Relaxed structures from a DFT study of the gas-phase reaction HfCp2Cl2 + Si(OH)3(Si(OH)3) → Hf(Si(OH)3)Cp2Cl + SiCl(OH)3; second reactant: a molecular model of an oxygen vacancy, surface modeled: silica

They can include metastable forms and fragments. Learned potentials proposed many of the starting structures.

A free molecule (10 C, 1 Cl, 13 H, 1 Hf, 3 O and 1 Si atoms, singlet), relaxed in ωB97X-D3(BJ):
29
pbc="F F F"
Hf -0.126 -0.374 -0.569
C -2.613 -0.342 -0.409
H -3.161 0.199 -1.179
C -2.214 -1.703 -0.475
H -2.421 -2.393 -1.293
C -1.501 -2.005 0.714
H -1.066 -2.971 0.97
C -1.434 -0.827 1.497
H -0.932 -0.709 2.458
C -2.132 0.202 0.806
H -2.293 1.216 1.165
C 1.477 -2.235 -0.468
H 1.111 -3.259 -0.536
C 1.667 -1.486 0.728
H 1.451 -1.827 1.74
C 2.182 -0.216 0.375
H 2.453 0.585 1.06
C 2.325 -0.183 -1.042
H 2.651 0.682 -1.618
C 1.909 -1.429 -1.555
H 1.869 -1.703 -2.61
Cl -0.56 0.366 -2.81
O -1.04 3.212 -0.078
H -1.216 3.278 -1.023
Si 0.179 2.13 0.317
O 0.186 2.199 1.983
H -0.006 3.06 2.372
O 1.593 2.787 -0.286
H 1.663 3.746 -0.233

The reactants' complex (10 C, 2 Cl, 16 H, 1 Hf, 6 O and 2 Si atoms, singlet), relaxed in ωB97X-D3(BJ):
37
pbc="F F F"
Hf 0.156 -1.109 -0.363
C -0.479 -0.54 -2.683
H -1.538 -0.575 -2.938
C 0.225 0.598 -2.205
H -0.201 1.575 -1.994
C 1.561 0.224 -1.966
H 2.335 0.861 -1.54
C 1.708 -1.139 -2.353
H 2.621 -1.725 -2.284
C 0.459 -1.602 -2.809
H 0.257 -2.602 -3.188
C -1.167 -3.195 -0.844
H -1.415 -3.453 -1.871
C -1.964 -2.42 0.02
H -2.913 -1.952 -0.232
C -1.302 -2.34 1.278
H -1.65 -1.79 2.152
C -0.102 -3.07 1.184
H 0.649 -3.176 1.964
C 0.01 -3.57 -0.142
H 0.842 -4.153 -0.534
Cl -1.794 0.593 0.045
Cl 2.514 -1.679 0.477
O 1.371 1.833 3.25
H 1.523 2.736 3.546
Si 0.143 1.596 2.185
O 0.731 0.252 1.344
H 1.636 -0.031 1.578
O -1.189 1.189 3.041
H -1.945 0.97 2.481
Si -0.043 3.461 0.824
O 1.083 3.225 -0.353
H 1.38 4.005 -0.835
O -1.547 3.786 0.256
H -2.017 3.008 -0.075
O 0.39 4.803 1.684
H -0.328 5.407 1.902
